Relaxed surfaces of K2SnS3 (Pnma)

Miller indices refer to the conventional cell with roughly a = 12.8 Å, b = 4.0 Å, c = 13.7 Å. A slab's termination, or an adsorbate's site, needn't be the most stable one. Unless it was free, the lattice is the bulk crystal's, which may come from another functional.

A (001) slab (8 K, 12 S and 4 Sn atoms), relaxed in r2SCAN:
24
Lattice="4.0077 0 0 0 12.6069 0 0 0 29.9777" pbc="T T F"
K 3.006 4.319 8.193
S 1.002 1.9 8.915
S 1.002 5.489 10.323
K 3.006 12.483 10.499
S 3.006 9.13 10.795
Sn 1.002 3.216 10.86
Sn 1.002 9.57 12.25
S 3.006 2.688 12.283
K 3.006 6.151 12.798
S 1.002 11.849 12.864
S 1.002 8.198 14.149
K 1.002 1.931 14.807
K 3.006 10.676 15.171
S 3.006 4.409 15.829
S 3.006 0.758 17.113
K 1.002 6.456 17.179
Sn 3.006 3.037 17.728
S 1.002 9.919 17.695
Sn 3.006 9.391 19.118
S 1.002 3.477 19.183
K 1.002 0.124 19.479
S 3.006 7.118 19.655
S 3.006 10.707 21.063
K 1.002 8.288 21.785

A (013) slab (32 K, 48 S and 16 Sn atoms), relaxed in r2SCAN with the first 44 atoms held:
96
Lattice="12.6069 0 0 0 18.2676 0 0 0 26.4938" pbc="T T F"
K 12.397 2.346 10.949
K 6.513 11.479 10.949
S 11.819 5.583 11.118
S 7.092 14.717 11.118
K 10.659 8.725 11.203
K 8.252 17.858 11.203
S 9.032 2.804 11.351
S 9.879 11.938 11.351
S 4.479 9.019 11.46
S 1.825 18.153 11.46
S 8.128 6.611 12.016
S 10.782 15.744 12.016
S 2.728 3.692 12.126
S 3.575 12.825 12.126
K 1.948 6.905 12.274
K 4.355 16.039 12.274
S 5.515 0.913 12.359
S 0.788 10.047 12.359
K 6.094 4.15 12.527
K 0.21 13.284 12.527
Sn 3.231 1.28 12.679
Sn 3.072 10.414 12.679
Sn 9.535 2.578 13.815
Sn 9.376 11.712 13.815
K 6.513 8.842 13.967
K 12.397 17.975 13.967
S 11.819 2.945 14.135
S 7.092 12.079 14.135
K 10.659 6.087 14.22
K 8.252 15.221 14.22
S 9.032 0.167 14.368
S 9.879 9.3 14.368
S 4.479 6.381 14.477
S 1.825 15.515 14.477
S 8.128 3.973 15.034
S 10.782 13.107 15.034
S 2.728 1.054 15.143
S 3.575 10.188 15.143
K 1.948 4.267 15.291
K 4.355 13.401 15.291
S 0.788 7.409 15.376
S 5.515 16.543 15.376
K 6.094 1.513 15.544
K 0.21 10.646 15.544
S 11.814 8.252 7.409
S 7.097 17.386 7.409
K 0.203 5.262 8.017
Sn 9.697 7.608 7.99
K 6.1 14.395 8.017
Sn 9.214 16.742 7.99
K 8.01 2.223 8.12
K 10.901 11.357 8.12
S 9.178 5.282 8.328
S 9.732 14.415 8.328
S 1.779 2.6 8.433
S 4.525 11.734 8.433
S 10.726 0.06 8.606
S 8.184 9.194 8.606
K 4.026 0.416 9.103
K 2.277 9.55 9.103
S 2.806 6.329 9.3
S 3.497 15.463 9.3
S 5.566 3.578 9.354
S 0.737 12.712 9.354
K 5.93 6.85 9.514
K 0.373 15.984 9.514
Sn 3.256 4.018 9.589
Sn 3.048 13.152 9.589
Sn 9.54 5.164 10.874
Sn 9.37 14.298 10.874
Sn 3.067 7.828 15.62
Sn 3.236 16.961 15.62
Sn 9.351 8.974 16.905
Sn 9.559 18.108 16.905
K 6.677 6.142 16.98
K 12.234 15.275 16.98
S 11.87 0.28 17.139
S 7.04 9.414 17.139
S 9.801 6.663 17.194
S 9.11 15.797 17.194
K 10.33 3.442 17.391
K 8.581 12.576 17.391
S 4.423 3.798 17.888
S 1.881 12.932 17.888
S 8.082 1.258 18.061
S 10.828 10.392 18.061
S 3.428 7.71 18.166
S 2.875 16.844 18.166
K 1.706 1.635 18.374
K 4.597 10.769 18.374
Sn 2.91 5.384 18.504
K 12.404 7.73 18.477
Sn 3.393 14.518 18.504
K 6.507 16.864 18.477
S 0.793 4.74 19.084
S 5.51 13.874 19.084

A (011) slab (24 K, 36 S and 12 Sn atoms), relaxed in r2SCAN with the first 28 atoms held:
72
Lattice="12.6069 0 0 0 14.3251 0 0 0 26.6205" pbc="T T F"
Sn 3.231 2.193 11.145
Sn 3.072 9.355 11.145
Sn 9.535 3.849 11.628
Sn 9.376 11.011 11.628
S 11.819 4.317 11.764
S 7.092 11.479 11.764
S 8.128 5.627 12.146
S 10.782 12.789 12.146
K 1.948 6.003 12.255
K 4.355 13.165 12.255
K 12.397 1.309 12.975
K 6.513 8.472 12.975
S 9.032 1.894 13.145
S 9.879 9.057 13.145
S 2.728 3.026 13.475
S 3.575 10.188 13.475
K 6.094 3.611 13.646
K 0.21 10.773 13.646
K 10.659 6.08 14.365
K 8.252 13.243 14.365
S 4.479 6.456 14.475
S 1.825 13.618 14.475
S 5.515 0.604 14.856
S 0.788 7.766 14.856
Sn 3.231 1.071 14.993
Sn 3.072 8.234 14.993
Sn 9.535 2.728 15.475
Sn 9.376 9.89 15.475
S 7.439 6.008 7.394
S 11.472 13.17 7.394
S 11.535 5.575 7.822
S 7.375 12.737 7.822
Sn 9.342 4.982 8.033
Sn 9.568 12.144 8.033
K 1.952 6.823 8.614
K 4.351 13.986 8.614
K 12.587 2.718 9.076
K 6.324 9.88 9.076
S 9.055 2.931 9.353
S 9.856 10.093 9.353
S 2.757 4.099 9.814
S 3.546 11.261 9.814
K 5.869 4.73 9.851
K 0.434 11.892 9.851
S 1.794 0.427 10.534
S 4.51 7.589 10.534
K 8.129 0.092 10.643
K 10.782 7.254 10.643
S 5.512 1.627 10.928
S 0.792 8.789 10.928
S 11.815 3.293 15.693
S 7.095 10.456 15.693
K 1.825 4.828 15.977
K 4.478 11.991 15.977
S 8.097 4.493 16.087
S 10.813 11.656 16.087
K 12.172 0.191 16.769
S 9.061 0.821 16.807
K 6.738 7.353 16.769
S 9.85 7.984 16.807
S 2.751 1.989 17.268
S 3.552 9.152 17.268
K 6.283 2.203 17.544
K 0.02 9.365 17.544
K 10.655 5.259 18.006
K 8.255 12.422 18.006
Sn 3.265 7.101 18.587
Sn 3.039 14.264 18.587
S 1.072 6.508 18.799
S 5.232 13.671 18.799
S 5.168 6.075 19.227
S 1.135 13.237 19.227

A (100) slab (8 K, 12 S and 4 Sn atoms), relaxed in r2SCAN with the first 8 atoms held:
24
Lattice="4.0077 0 0 0 13.7531 0 0 0 27.7477" pbc="T T F"
K 3.006 6.544 11.925
S 3.006 0.724 12.049
S 1.002 8.965 13.086
K 3.006 11.513 13.664
K 1.002 2.24 14.083
S 3.006 4.788 14.662
S 1.002 13.029 15.699
K 1.002 7.209 15.822
K 1.002 4.691 8.186
S 3.006 2.244 8.408
S 1.002 7.449 9.494
K 1.002 13.433 9.655
S 3.006 10.867 10.255
Sn 3.006 2.622 10.718
Sn 1.002 9.386 10.762
S 1.002 4.026 11.305
S 3.006 9.727 16.443
Sn 3.006 4.367 16.985
Sn 1.002 11.132 17.03
S 1.002 2.886 17.493
K 3.006 0.32 18.093
S 3.006 6.304 18.253
S 1.002 11.509 19.34
K 3.006 9.062 19.562
